Relaxed structures: Cmce LaOS(110) on P42/nmc HfO2(101)

2 cells of LaOS(110) on 4 of HfO2(101), with [1-10] along [1-1-1]; the film is strained by +4.7% and −0.4% in the plane and −1.8% along its normal. The learned potential PET-MAD placed the film on the substrate, for up to three pairs of terminations. DFT then relaxed up to 6 Å on each side of the interface, with the rest of the substrate held and the rest of the film rigid, and the same atoms of each slab alone.

The interface (56 Hf, 28 La, 140 O and 28 S atoms), relaxed in r2SCAN+rVV10:
252
Lattice="3.5642 6.265 0 -10.6927 6.265 0 0 0 51.84" pbc="T T F"
O -8.926 5.682 6.575
O -5.362 5.683 6.575
O -1.798 5.683 6.575
O 1.766 5.683 6.575
O -3.564 2.238 6.778
O 0 2.238 6.778
O -7.128 8.503 6.778
O -3.564 8.503 6.778
Hf -1.788 1.302 7.409
Hf -8.917 7.567 7.409
Hf -5.352 7.567 7.409
Hf -1.788 7.567 7.409
Hf -7.116 4.524 7.506
Hf -3.552 4.524 7.506
Hf 0.012 4.524 7.506
Hf -7.116 10.789 7.506
O -5.343 3.644 8.09
O -1.779 3.644 8.09
O 1.786 3.644 8.09
O -5.343 9.909 8.09
O -0.006 0.114 8.335
O -7.134 6.379 8.335
O -3.57 6.379 8.335
O -0.006 6.379 8.335
O -1.786 1.509 9.477
O -8.915 7.774 9.477
O -5.35 7.774 9.477
O -1.786 7.774 9.477
O -7.126 4.261 9.739
O -3.562 4.261 9.739
O 0.002 4.262 9.739
O -7.126 10.527 9.739
Hf -5.347 3.38 10.335
Hf -1.783 3.38 10.335
Hf 1.781 3.38 10.335
Hf -5.347 9.645 10.335
Hf 0.001 0.277 10.379
Hf -7.127 6.542 10.379
Hf -3.563 6.542 10.379
Hf 0.001 6.542 10.379
O -8.91 5.679 10.963
O -5.346 5.679 10.963
O -1.782 5.679 10.963
O 1.782 5.679 10.963
O -3.564 2.149 11.229
O 0 2.149 11.229
O -7.128 8.414 11.229
O -3.564 8.414 11.229
O -5.346 3.565 12.419
O -1.782 3.565 12.419
O 1.782 3.565 12.419
O -5.346 9.83 12.419
O 0 0.022 12.704
O -7.128 6.287 12.704
O -3.564 6.287 12.704
O 0 6.287 12.704
Hf -3.564 2.3 13.294
Hf 0 2.3 13.294
Hf -8.911 5.433 13.294
Hf -5.346 5.433 13.294
Hf -1.782 5.433 13.294
Hf 1.782 5.433 13.294
Hf -7.128 8.565 13.294
Hf -3.564 8.565 13.294
O -1.782 1.446 13.885
O -8.911 7.711 13.885
O -5.346 7.712 13.885
O -1.782 7.712 13.885
O -3.564 4.168 14.169
O 0 4.168 14.169
O -7.128 10.433 14.169
O -3.564 10.433 14.169
O -8.911 5.593 15.351
O -5.346 5.593 15.351
O -1.782 5.593 15.351
O 1.782 5.593 15.351
O 0 2.05 15.635
O -7.128 8.315 15.635
O -3.564 8.315 15.635
O 0 8.315 15.635
Hf -1.782 1.196 16.226
Hf -7.128 4.328 16.226
Hf -3.564 4.328 16.226
Hf 0 4.328 16.226
Hf -8.911 7.461 16.226
Hf -5.346 7.461 16.226
Hf -1.782 7.461 16.226
Hf -7.128 10.593 16.226
O -5.346 3.474 16.816
O -1.782 3.474 16.816
O 1.782 3.474 16.816
O -5.346 9.739 16.816
O -7.128 6.196 17.101
O -3.564 6.196 17.101
O 0 6.196 17.101
O -7.128 12.461 17.101
O -1.782 1.356 18.282
O -8.911 7.621 18.282
O -5.346 7.621 18.282
O -1.782 7.621 18.282
O -3.564 4.077 18.566
O 0 4.077 18.566
O -7.128 10.342 18.566
O -3.564 10.342 18.566
Hf 0 0.091 19.157
Hf -5.346 3.223 19.157
Hf -1.782 3.223 19.157
Hf 1.782 3.223 19.157
Hf -7.128 6.356 19.157
Hf -3.564 6.356 19.157
Hf 0 6.356 19.157
Hf -5.346 9.488 19.157
O -8.911 5.502 19.747
O -5.346 5.502 19.747
O -1.782 5.502 19.747
O 1.782 5.502 19.747
O 0 1.959 20.032
O -7.128 8.224 20.032
O -3.564 8.224 20.032
O 0 8.224 20.032
O -5.358 3.414 21.229
O 1.806 3.365 21.208
O -5.35 9.607 21.23
O -1.905 3.438 21.26
O -0.086 6.092 21.512
O -7.052 12.247 21.462
O -3.605 6.128 21.564
O -7.051 6.197 21.576
Hf -3.537 8.472 22.044
Hf -3.492 2.102 22.125
Hf 0.021 2.102 22.111
Hf -8.85 5.245 22.056
Hf -1.809 5.264 22.092
Hf 1.777 5.288 22.087
Hf -7.123 8.365 22.109
O -1.727 1.135 22.151
Hf -5.353 5.203 22.259
O -8.895 7.54 22.735
O -1.852 7.629 22.809
O -3.568 10.312 22.95
O 0.001 3.947 22.993
O -5.202 7.644 22.969
O -7.18 10.206 22.996
O -3.735 4.003 23.144
O -8.909 5.393 24.077
O -1.714 5.415 24.119
O 0.296 7.796 24.107
O 1.714 5.421 24.172
O -0.207 1.617 24.267
O -5.6 5.461 24.414
O -7.139 8.01 24.557
O -3.397 8.607 24.788
Hf -1.626 7.411 24.899
Hf -0.094 4.301 25.026
Hf -9.015 7.268 25.005
Hf -7.376 10.317 24.983
Hf -3.519 4.306 25.142
Hf -7.352 4.444 25.113
Hf -5.104 7.526 25.067
Hf 1.859 7.162 25.37
O 1.576 3.149 25.554
O -1.804 3.36 25.665
O -3.503 6.282 25.707
O -5.531 9.582 25.762
O -4.583 2.8 25.973
O -0.099 6.163 26.014
O -7.258 12.067 25.993
O -8.037 6.06 26.281
S -0.97 1.924 27.709
S -6.317 4.926 27.686
La -5.8 10.667 28.092
La -0.488 7.409 28.21
O -5.33 8.492 28.655
O -7.789 9.855 28.697
O -0.008 5.317 28.83
O -2.477 6.684 28.759
S 0.022 0.736 29.133
S -5.175 3.833 29.087
La -7.367 7.694 29.426
La -2.049 4.517 29.532
La 1.63 4.717 30.32
La -3.747 7.897 30.271
S -2.7 1.671 30.724
S -8.055 4.833 30.656
O -5.843 7.238 31.212
O -0.497 4.068 31.279
O -3.18 5.625 31.316
O -8.511 8.742 31.281
S -0.882 8.151 31.881
S -6.199 11.278 31.876
La 0.034 1.868 32.14
La -5.312 5.015 32.124
La -1.589 5.247 33.071
La -6.935 8.379 33.071
S 1.506 6.027 33.278
S -3.841 9.16 33.278
O -1.081 3.046 33.899
O -6.428 6.179 33.899
O -3.764 4.582 33.953
O -9.111 7.715 33.953
S 2.563 4.731 34.57
S -2.783 7.863 34.57
La -3.252 2.38 34.779
La -8.598 5.512 34.779
La 0.483 2.63 35.725
La -4.864 5.762 35.725
S -0.4 5.771 35.94
S -5.747 8.903 35.94
O -1.675 1.987 36.551
O -4.365 3.534 36.61
O -7.022 5.119 36.551
O -9.711 6.667 36.61
S -2.074 6.016 37.222
S -7.421 9.149 37.222
La 2.389 6.024 37.433
La -2.958 9.157 37.433
La -2.787 3.141 38.38
La -8.133 6.274 38.38
S 0.308 3.922 38.586
S -5.039 7.054 38.586
O 1.285 7.206 39.208
O -4.061 10.338 39.208
O -1.398 8.742 39.262
O -6.744 11.875 39.262
S 1.365 2.625 39.878
S -3.981 5.758 39.878
La -0.886 6.539 40.087
La -6.232 9.672 40.087
La -0.728 0.531 41.026
La -6.075 3.663 41.026
S -1.588 3.664 41.184
S -6.934 6.797 41.184
O 0.69 6.168 41.844
O -4.656 9.301 41.844
O -2.002 7.71 41.92
O -7.348 10.843 41.92
S -3.24 3.816 42.492
S -8.586 6.949 42.492
La 1.192 3.929 42.828
La -4.154 7.062 42.828
La -0.467 7.29 43.65
La -5.813 10.423 43.65
S -0.822 1.71 43.975
S -6.168 4.842 43.975
O -0.109 5.09 44.377
O -2.548 6.428 44.428
O -5.455 8.223 44.377
O -7.895 9.56 44.428
La -2.082 4.435 45.041
La -7.428 7.568 45.041
S -5.028 3.656 45.307
S -10.375 6.788 45.307

The strained slab of Cmce LaOS(110) alone (28 La, 28 O and 28 S atoms), relaxed in r2SCAN+rVV10:
84
Lattice="3.5642 6.265 0 -10.6927 6.265 0 0 0 30.72" pbc="T T F"
S -1.045 1.884 6.599
S -6.392 5.016 6.599
La -0.415 7.362 6.849
La -5.762 10.494 6.849
O 0.046 5.36 7.482
O -2.391 6.706 7.536
O -5.3 8.493 7.482
O -7.738 9.838 7.536
S 0.121 0.703 7.912
S -5.225 3.835 7.912
La -2.025 4.514 8.287
La -7.372 7.647 8.287
La 1.659 4.739 9.087
La -3.687 7.871 9.087
S -2.833 1.719 9.432
S -8.179 4.851 9.432
O -0.492 4.095 10.013
O -5.839 7.228 10.013
O -3.185 5.63 10.083
O -8.531 8.762 10.083
S -0.904 8.138 10.738
S -6.25 11.271 10.738
La 0.012 1.876 10.904
La -5.334 5.008 10.904
La -1.612 5.262 11.851
La -6.958 8.394 11.851
S 1.482 6.042 12.058
S -3.864 9.175 12.058
O -1.104 3.061 12.679
O -3.787 4.597 12.734
O -6.451 6.194 12.679
O -9.134 7.73 12.734
S 2.54 4.746 13.35
S -2.806 7.878 13.35
La -3.275 2.395 13.559
La -8.621 5.527 13.559
La 0.46 2.644 14.506
La -4.887 5.777 14.506
S -0.424 5.785 14.72
S -5.77 8.918 14.72
O -1.698 2.002 15.331
O -7.045 5.134 15.331
O -4.388 3.549 15.39
O -9.735 6.682 15.39
S -2.097 6.031 16.003
S -7.444 9.164 16.003
La 2.366 6.039 16.213
La -2.981 9.172 16.213
La -2.81 3.156 17.16
La -8.156 6.289 17.16
S 0.285 3.937 17.366
S -5.062 7.069 17.366
O 1.262 7.221 17.988
O -1.421 8.757 18.042
O -4.084 10.353 17.988
O -6.767 11.889 18.042
S 1.342 2.64 18.659
S -4.004 5.773 18.659
La -0.909 6.554 18.867
La -6.255 9.687 18.867
La -0.751 0.546 19.806
La -6.098 3.678 19.806
S -1.611 3.679 19.964
S -6.957 6.812 19.964
O 0.667 6.183 20.624
O -4.679 9.316 20.624
O -2.025 7.725 20.7
O -7.372 10.858 20.7
S -3.263 3.831 21.272
S -8.609 6.963 21.272
La 1.169 3.945 21.608
La -4.178 7.077 21.608
La -0.49 7.306 22.43
La -5.836 10.438 22.43
S -0.845 1.725 22.755
S -6.191 4.857 22.755
O -0.132 5.105 23.157
O -2.571 6.443 23.209
O -5.478 8.238 23.157
O -7.918 9.575 23.209
La -2.105 4.45 23.821
La -7.451 7.583 23.821
S 0.295 0.538 24.088
S -5.051 3.671 24.088
